Relaxed surfaces of Ca3LiSbO6 (R-3c)

Miller indices refer to the conventional cell with roughly a = 9.3 Å, c = 10.8 Å. A slab's termination, or an adsorbate's site, needn't be the most stable one. Unless it was free, the lattice is the bulk crystal's, which may come from another functional.

A (11-20) slab (18 Ca, 6 Li, 36 O and 6 Sb atoms), relaxed in r2SCAN:
66
Lattice="6.5111 0 0 -0.5124 9.0106 0 0 0 27.6535" pbc="T T F"
O 0.158 5.666 7.603
O 2.329 7.85 7.603
Ca 0.721 0.696 7.753
Ca 2.278 3.809 7.753
Ca 4.499 6.758 8.016
O 2.846 1.716 8.197
O 0.154 2.789 8.197
O 4.235 4.51 8.523
O 4.763 9.005 8.523
Li 1.243 6.758 8.791
Sb 3.334 0 9.078
Li 4.755 2.253 9.144
Sb 6.177 4.506 9.078
O 1.566 4.566 9.776
O 0.921 8.95 9.776
O 5.758 6.143 10.15
O 3.24 7.373 10.15
Ca 1.5 2.253 10.612
O 3.805 1.063 10.679
O 5.706 3.442 10.679
Ca 3.57 5.188 10.802
Ca 5.428 8.328 10.802
Ca 0.304 5.22 12.155
Ca 2.183 8.296 12.155
O 0.387 1.154 12.261
O 2.612 3.351 12.261
Ca 4.755 2.253 12.382
O 2.56 6.116 12.763
O -0.073 7.399 12.763
O 4.891 4.645 13.271
O 4.107 8.871 13.271
Sb 0 0 13.827
Li 1.5 2.253 13.787
Sb 2.999 4.505 13.827
Li 4.499 6.758 13.866
O 1.892 0.139 14.382
O 1.108 4.366 14.382
O 6.072 1.611 14.89
O 3.439 2.894 14.89
Ca 1.243 6.758 15.271
O 3.386 5.66 15.392
O 5.612 7.856 15.392
Ca 3.816 0.715 15.498
Ca 5.695 3.791 15.498
Ca 0.57 0.682 16.852
Ca 2.429 3.823 16.852
O 0.293 5.569 16.974
Ca 4.499 6.758 17.041
O 2.194 7.947 16.974
O 2.759 1.637 17.504
O 0.241 2.868 17.504
O 5.078 0.06 17.877
O 4.432 4.445 17.877
Li 1.243 6.758 18.509
Sb 3.177 0 18.575
Sb -0.178 4.505 18.575
Li 4.755 2.253 18.862
O 1.236 0.005 19.13
O 1.764 4.5 19.13
O 5.845 6.222 19.456
O 3.153 7.294 19.456
Ca 1.5 2.253 19.637
Ca 3.721 5.202 19.9
Ca 5.278 8.314 19.9
O 3.669 1.161 20.051
O 5.841 3.345 20.051

A (01-12) slab (18 Ca, 6 Li, 36 O and 6 Sb atoms), relaxed in r2SCAN:
66
Lattice="6.5111 0 0 0 9.3875 0 0 0 28.5359" pbc="T T F"
Li 1.995 9.202 7.574
Ca 1.461 3.363 7.827
O 0.452 5.734 8.139
O 3.494 8.224 8.205
O 2.476 1.519 8.489
O 5.997 3.064 8.701
Ca 5.624 7.709 9.137
Ca 2.365 6.426 9.316
O 1.143 8.746 9.482
Sb 3.042 0.027 9.739
Sb 6.254 4.733 9.705
O 4.396 5.375 9.663
O 1.705 4.133 9.939
O 4.895 0.492 10.085
Ca 0.297 1.591 10.407
Ca 3.665 3.064 10.44
O 0.194 6.316 10.845
O 3.352 7.843 10.97
O 2.488 1.113 11.285
O 5.853 3.717 11.38
Li 1.242 4.581 11.973
Li 4.541 9.267 12.001
Ca 4.524 6.126 12.05
Ca 1.257 7.953 12.066
O 3.183 3.685 12.613
O 6.459 1.042 12.654
O 5.636 7.791 13.149
O 2.361 6.31 13.205
Ca 2.17 1.631 13.521
Ca 5.419 3.07 13.551
O 4.101 0.546 14.095
O 0.85 4.127 14.12
Sb 5.999 0 14.268
Sb 2.743 4.694 14.268
O 4.636 5.261 14.416
O 1.385 8.841 14.441
Ca 0.067 6.317 14.985
Ca 3.317 7.757 15.015
O 3.126 3.077 15.331
O 6.361 1.597 15.387
O 2.304 5.703 15.923
O 5.538 8.346 15.881
Li 0.945 0.12 16.535
Ca 4.229 1.435 16.47
Ca 0.962 3.261 16.486
Li 4.245 4.806 16.563
O 6.144 5.671 17.156
O 2.999 8.274 17.251
O 2.134 1.545 17.566
O 5.292 3.071 17.691
Ca 1.821 6.323 18.095
Ca 5.19 7.796 18.129
O 0.592 8.895 18.451
O 3.782 5.254 18.597
Sb 5.743 4.654 18.831
Sb 2.444 9.361 18.796
O 1.09 4.013 18.873
O 4.343 0.641 19.054
Ca 3.121 2.961 19.22
Ca 6.373 1.679 19.399
O 6 6.324 19.835
O 3.01 7.869 20.047
O 1.992 1.164 20.331
O 5.035 3.653 20.396
Ca 4.026 6.024 20.709
Li 3.491 0.185 20.962

A (10-11) slab (12 Ca, 4 Li, 24 O and 4 Sb atoms), relaxed in r2SCAN with the first 16 atoms held:
44
Lattice="6.5111 0 0 -0.2562 6.5061 0 0 0 27.2911" pbc="T T F"
O 5.339 6.366 11.305
Ca 6.327 4.239 12.035
O 2.891 0.707 12.188
O 4.381 3.07 12.348
Sb 2.487 2.587 12.658
O 0.593 2.104 12.968
O 2.083 4.467 13.128
Ca 5.158 0.935 13.28
O 5.89 5.314 14.011
Li 3.987 4.147 14.283
Ca 1.647 6.396 14.283
O 2.895 2.199 14.555
Ca 0.731 3.102 15.286
O 3.592 6.036 15.438
O 6.151 1.112 15.598
Sb 5.486 5.707 15.908
O 0.078 5.36 7.663
Ca 2.123 0.429 8.03
Li 4.095 4.052 8.051
O 2.947 2.552 8.154
Ca 0.984 3.425 8.832
O 3.849 6.182 8.894
O 0.035 1.34 9.131
Sb 5.784 5.944 9.332
O 5.284 4.044 9.771
Ca 4.268 2.022 9.926
O 1.12 5.65 10.104
O 2.067 2.995 10.819
Li 0.969 0.936 11.007
Ca 3.127 5.245 10.995
O 5.129 3.797 16.339
Ca 3.982 1.826 16.376
O 0.838 5.463 16.502
O 2.069 2.91 17.165
Ca 2.771 5.179 17.581
Li 0.681 0.603 17.652
O 5.066 6.072 17.899
Ca 6.007 3.99 18.519
O 2.802 0.696 18.725
Sb 2.17 2.518 19.036
O 0.333 1.828 19.183
O 4.082 2.967 19.317
O 1.567 4.268 19.535
Ca 4.911 0.887 19.609

A (21-31) slab (24 Ca, 8 Li, 48 O and 8 Sb atoms), relaxed in r2SCAN with the first 38 atoms held:
88
Lattice="6.5111 0 0 -0.7686 14.3077 0 0 0 28.3773" pbc="T T F"
Ca -0.184 10.877 11.783
O 3.408 1.693 11.999
Ca 1.243 2.829 12.239
O 1.382 5.352 12.179
Li 0.987 7.56 12.35
O 4.381 9.978 12.593
O 2.083 11.576 12.653
O 5.59 3.87 12.755
Ca 1.647 13.82 12.806
O 5.595 6.644 13.123
Sb 2.487 9.688 13.089
O -0.621 12.732 13.055
O 0.152 1.199 13.422
Ca 3.327 5.556 13.372
O 2.891 7.8 13.524
O 0.593 9.398 13.584
Li 3.987 11.816 13.828
Ca 4.499 2.239 13.938
O 3.592 14.024 13.998
O 2.335 3.376 14.178
Ca 5.158 8.499 14.394
Sb 5.486 13.944 14.567
Ca 0.072 5.081 14.739
O 2.895 10.205 14.955
O 0.87 13.864 15.135
Ca 0.731 11.341 15.195
Li 1.243 1.764 15.306
O 4.638 4.182 15.549
O 2.34 5.781 15.609
O 5.078 12.382 15.711
Ca 1.903 8.024 15.762
Sb 2.743 3.892 16.045
O -0.365 6.936 16.011
O 5.851 0.849 16.079
Ca 2.815 14.068 16.328
O -0.36 9.711 16.378
O 3.147 2.004 16.48
O 0.849 3.603 16.54
O 5.786 13.057 7.86
Ca 3.592 13.755 8.129
O 3.621 11.425 8.187
O 2.412 0.769 8.288
Sb 5.444 11.406 8.806
Ca 0.411 2.231 8.999
Li 0.673 13.589 8.982
O 0.813 11.096 9.278
Ca 0.803 8.801 9.405
O 4.913 1.392 9.56
O 5.227 9.541 9.569
O 2.58 3.148 9.848
Sb 2.991 1.238 10.109
O -0.108 4.131 10.143
Ca 2.1 5.22 10.09
Ca 2.846 11.392 10.414
O 2.574 13.626 10.446
O 0.1 7.008 10.488
O 5.035 12.241 10.479
O 1.081 0.932 10.684
Li 4.614 3.23 10.754
O 4.082 5.748 11.003
O 2.139 9.136 11.146
Ca 4.374 8.096 11.153
Ca 4.869 14.27 11.509
Sb 5.973 5.436 11.573
O 3.87 8.271 16.961
Ca 3.953 10.835 16.951
O 1.779 12.022 17.147
Li 4.19 5.936 17.218
Ca 5.349 2.604 17.316
Sb 5.785 8.181 17.593
Ca -0.356 13.649 17.718
Ca 0.902 5.68 17.841
O 3.001 4.389 17.95
O 1.235 7.94 18.037
O 4.167 12.771 18.288
Li 0.715 10.51 18.405
O 2.694 0.109 18.508
Ca 1.897 2.115 18.59
O 5.371 6.541 18.585
O 6.343 1.394 18.848
O 5.355 9.49 18.994
Ca 3.158 8.489 19.111
Sb 2.278 12.547 19.104
O 2.726 10.585 19.248
O 0.384 12.199 19.483
Li 4.964 0.169 19.635
Ca 4.893 11.485 20.118
O 3.25 13.017 20.704
